Relaxed crystal structures

Sr3MnO5 (I4/mmm), relaxed in r2SCAN+U:
{"group": "I4/mmm", "cell": {"a": 7.383, "c": 11.395}, "sites": [["Sr", "4e", 0, 0, 0.2181], ["Sr", "8h", 0.241, 0.241, 0], ["Mn", "4d", 0, 0.5, 0.25], ["O", "2a", 0, 0, 0], ["O", "2b", 0, 0, 0.5], ["O", "16n", 0, 0.3198, 0.1471]]}

Sr3MnO5 (P4/mmm), relaxed in r2SCAN+U:
{"group": "P4/mmm", "cell": {"a": 3.762, "c": 8.815}, "sites": [["Mn", "1a", 0, 0, 0], ["O", "2f", 0, 0.5, 0], ["O", "2g", 0, 0, 0.2208], ["Sr", "2h", 0.5, 0.5, 0.2068], ["Sr", "1b", 0, 0, 0.5], ["O", "1d", 0.5, 0.5, 0.5]]}

Sr3MnO5 (Immm), relaxed in r2SCAN+U:
{"group": "Immm", "cell": {"a": 3.728, "b": 5.78, "c": 11.655}, "sites": [["Mn", "2a", 0, 0, 0], ["O", "2b", 0.5, 0, 0], ["O", "8l", 0, 0.237, 0.1199], ["Sr", "2c", 0.5, 0.5, 0], ["Sr", "4j", 0.5, 0, 0.2119]]}

Sr3MnO5 (C2/c), relaxed in r2SCAN+U:
{"group": "I2/a", "cell": {"a": 28.408, "b": 9.564, "c": 6.873, "beta": 125.54}, "sites": [["Mn", "4a", 0, 0, 0], ["Mn", "8f", 0.2043, 0.0012, -0.0044], ["Sr", "8f", 0.102, 0.0016, -0.0114], ["Sr", "4e", 0.25, 0.3201, 0], ["Sr", "8f", 0.1054, 0.364, -0.0007], ["Sr", "8f", 0.9709, 0.3155, 0.0547], ["Sr", "8f", 0.8137, 0.3269, 0.9586], ["O", "8f", 0.0445, 0.1673, 0.0358], ["O", "8f", 0.0727, 0.9001, 0.2249], ["O", "8f", 0.0014, 0.9361, 0.7318], ["O", "8f", 0.1655, 0.1685, -0.0266], ["O", "8f", 0.2011, 0.9225, 0.2367], ["O", "8f", 0.1348, 0.9093, 0.7516], ["O", "4e", 0.25, 0.848, 0], ["O", "8f", 0.2815, 0.0759, 0.2331]]}

Sr3MnO5 (P4cc), relaxed in r2SCAN+U:
{"group": "P4cc", "cell": {"a": 7.091, "c": 11.001}, "sites": [["Sr", "2a", 0, 0, 0], ["Sr", "2b", 0.5, 0.5, 0.0196], ["Sr", "8d", 0.1905, 0.3068, 0.2585], ["Mn", "4c", 0, 0.5, 0.0066], ["O", "2a", 0, 0, 0.2221], ["O", "2b", 0.5, 0.5, 0.2958], ["O", "8d", 0.0794, 0.3229, 0.9067], ["O", "8d", 0.1758, 0.3866, 0.5963]]}

Sr3MnO5 (P4/nmm), relaxed in r2SCAN+U:
{"group": "P4/nmm", "origin": 2, "cell": {"a": 3.763, "c": 70.503}, "sites": [["Mn", "2c", 0.25, 0.25, 0.0445], ["Mn", "2c", 0.25, 0.25, 0.8665], ["Mn", "2c", 0.25, 0.25, 0.2225], ["Mn", "2c", 0.25, 0.25, 0.6886], ["O", "4f", 0.75, 0.25, 0.0445], ["O", "4f", 0.75, 0.25, 0.1335], ["O", "4f", 0.75, 0.25, 0.2225], ["O", "4f", 0.75, 0.25, 0.3115], ["O", "2c", 0.25, 0.25, 0.0168], ["O", "2c", 0.25, 0.25, 0.0721], ["O", "2c", 0.25, 0.25, 0.8942], ["O", "2c", 0.25, 0.25, 0.8389], ["O", "2c", 0.25, 0.25, 0.1948], ["O", "2c", 0.25, 0.25, 0.2501], ["O", "2c", 0.25, 0.25, 0.7162], ["O", "2c", 0.25, 0.25, 0.6609], ["Sr", "2c", 0.25, 0.25, 0.9812], ["Sr", "2c", 0.25, 0.25, 0.9298], ["Sr", "2c", 0.25, 0.25, 0.1078], ["Sr", "2c", 0.25, 0.25, 0.1592], ["Sr", "2c", 0.25, 0.25, 0.8033], ["Sr", "2c", 0.25, 0.25, 0.7518], ["Sr", "2c", 0.25, 0.25, 0.2858], ["Sr", "2c", 0.25, 0.25, 0.3373], ["Sr", "2c", 0.25, 0.25, 0.6259], ["O", "2c", 0.25, 0.25, 0.374], ["Sr", "2c", 0.25, 0.25, 0.4099], ["O", "2c", 0.25, 0.25, 0.59], ["Sr", "2c", 0.25, 0.25, 0.554], ["O", "2c", 0.25, 0.25, 0.446], ["Sr", "2c", 0.25, 0.25, 0.482], ["O", "2c", 0.25, 0.25, 0.518]]}

Sr3MnO5 (P4/mmm), relaxed in r2SCAN+U:
{"group": "P4/mmm", "cell": {"a": 3.755, "c": 17.733}, "sites": [["O", "1a", 0, 0, 0], ["Sr", "1c", 0.5, 0.5, 0], ["Mn", "2g", 0, 0, 0.1099], ["O", "4i", 0, 0.5, 0.1092], ["O", "2g", 0, 0, 0.2181], ["Sr", "2h", 0.5, 0.5, 0.2101], ["Sr", "2g", 0, 0, 0.3573], ["O", "2h", 0.5, 0.5, 0.3569], ["O", "1b", 0, 0, 0.5], ["Sr", "1d", 0.5, 0.5, 0.5]]}

Sr3MnO5 (P21/m), relaxed in r2SCAN+U:
{"group": "P2_1/m", "cell": {"a": 6.882, "b": 5.576, "c": 6.856, "beta": 103.1}, "sites": [["Mn", "2e", 0.1338, 0.25, 0.181], ["O", "2a", 0, 0, 0], ["O", "4f", 0.2668, 0.013, 0.3548], ["O", "2e", 0.9069, 0.25, 0.302], ["O", "2e", 0.3532, 0.25, 0.0295], ["Sr", "2e", 0.0595, 0.25, 0.687], ["Sr", "2e", 0.6886, 0.25, 0.9398], ["Sr", "2e", 0.5787, 0.25, 0.3823]]}

Sr4MnO6 (R-3c), relaxed in r2SCAN+U:
{"group": "R-3c", "cell": {"a": 9.626, "c": 11.874}, "sites": [["Mn", "6b", 0, 0, 0], ["Sr", "6a", 0, 0, 0.25], ["Sr", "18e", 0.3684, 0, 0.25], ["O", "36f", 0.1773, 0.0243, 0.0956]]}

Sr3MnO5 (P4/nmm), relaxed in r2SCAN+U:
{"group": "P4/nmm", "origin": 2, "cell": {"a": 3.763, "c": 17.622}, "sites": [["Sr", "2c", 0.25, 0.25, 0.0714], ["Sr", "2c", 0.25, 0.25, 0.5751], ["Sr", "2c", 0.25, 0.25, 0.7814], ["Mn", "2c", 0.25, 0.25, 0.3222], ["O", "2c", 0.25, 0.25, 0.2116], ["O", "2c", 0.25, 0.25, 0.4327], ["O", "2c", 0.25, 0.25, 0.928], ["O", "4f", 0.75, 0.25, 0.322]]}

Sr5Mn2O9 (C2/m), relaxed in r2SCAN+U:
{"group": "C2/m", "cell": {"a": 13.055, "b": 3.755, "c": 8.911, "beta": 99.58}, "sites": [["Mn", "4i", 0.0658, 0, 0.2159], ["O", "2a", 0, 0, 0], ["O", "4i", 0.5651, 0, 0.2113], ["O", "4i", 0.1387, 0, 0.4182], ["O", "4i", 0.9328, 0, 0.2761], ["O", "4i", 0.2031, 0, 0.1419], ["Sr", "4i", 0.3791, 0, 0.0583], ["Sr", "2d", 0, 0.5, 0.5], ["Sr", "4i", 0.7535, 0, 0.3275]]}
